Relaxed crystal structures

Ga2O3 (Pna21), relaxed in r2SCAN:
{"group": "Pna2_1", "cell": {"a": 5.043, "b": 8.671, "c": 9.285}, "sites": [["Ga", "4a", 0.1788, 0.0319, 0], ["Ga", "4a", 0.1785, 0.3483, 0.2023], ["Ga", "4a", 0.1875, 0.6617, 0.013], ["Ga", "4a", 0.1922, 0.3493, 0.7907], ["O", "4a", 0.021, 0.1675, 0.1422], ["O", "4a", 0.0221, 0.4881, 0.637], ["O", "4a", 0.0272, 0.8247, 0.1306], ["O", "4a", 0.1509, 0.0019, 0.4075], ["O", "4a", 0.1508, 0.6708, 0.375], ["O", "4a", 0.1536, 0.3409, 0.4018]]}

La3Ga5GeO14 (P321), relaxed in r2SCAN:
{"group": "P321", "cell": {"a": 8.235, "c": 5.066}, "sites": [["La", "3e", 0.4231, 0, 0], ["Ga", "2d", "1/3", "2/3", 0.4692], ["Ga", "3f", 0.7635, 0, 0.5], ["Ge", "1a", 0, 0, 0], ["O", "2d", "1/3", "2/3", 0.8246], ["O", "6g", 0.0785, 0.2122, 0.7731], ["O", "6g", 0.1491, 0.6945, 0.3064]]}

La3Ga5GeO14 (P3), relaxed in r2SCAN:
{"group": "P3", "cell": {"a": 8.235, "c": 5.067}, "sites": [["La", "3d", 0.422, -0.0037, 0.012], ["Ga", "1b", "1/3", "2/3", 0.4728], ["Ga", "1c", "2/3", "1/3", 0.5302], ["Ga", "3d", 0.7615, -0.0041, 0.5006], ["Ge", "1a", 0, 0, -0.0014], ["O", "1b", "1/3", "2/3", 0.8267], ["O", "1c", "2/3", "1/3", 0.1731], ["O", "3d", 0.7892, 0.8613, 0.7695], ["O", "3d", 0.8716, 0.7861, 0.2226], ["O", "3d", 0.1632, 0.7125, 0.3018], ["O", "3d", 0.6733, 0.1338, 0.682]]}

La3Ga5SnO14 (P3), relaxed in r2SCAN:
{"group": "P3", "cell": {"a": 8.282, "c": 5.166}, "sites": [["La", "3d", 0.4266, -0.0032, 0.011], ["Ga", "1b", "1/3", "2/3", 0.4732], ["Ga", "1c", "2/3", "1/3", 0.5316], ["Ga", "3d", 0.7538, -0.0036, 0.5026], ["Sn", "1a", 0, 0, 0.0023], ["O", "1b", "1/3", "2/3", 0.8216], ["O", "1c", "2/3", "1/3", 0.1809], ["O", "3d", 0.7742, 0.8534, 0.76], ["O", "3d", 0.8596, 0.7722, 0.2423], ["O", "3d", 0.1576, 0.7024, 0.3018], ["O", "3d", 0.6729, 0.136, 0.6885]]}
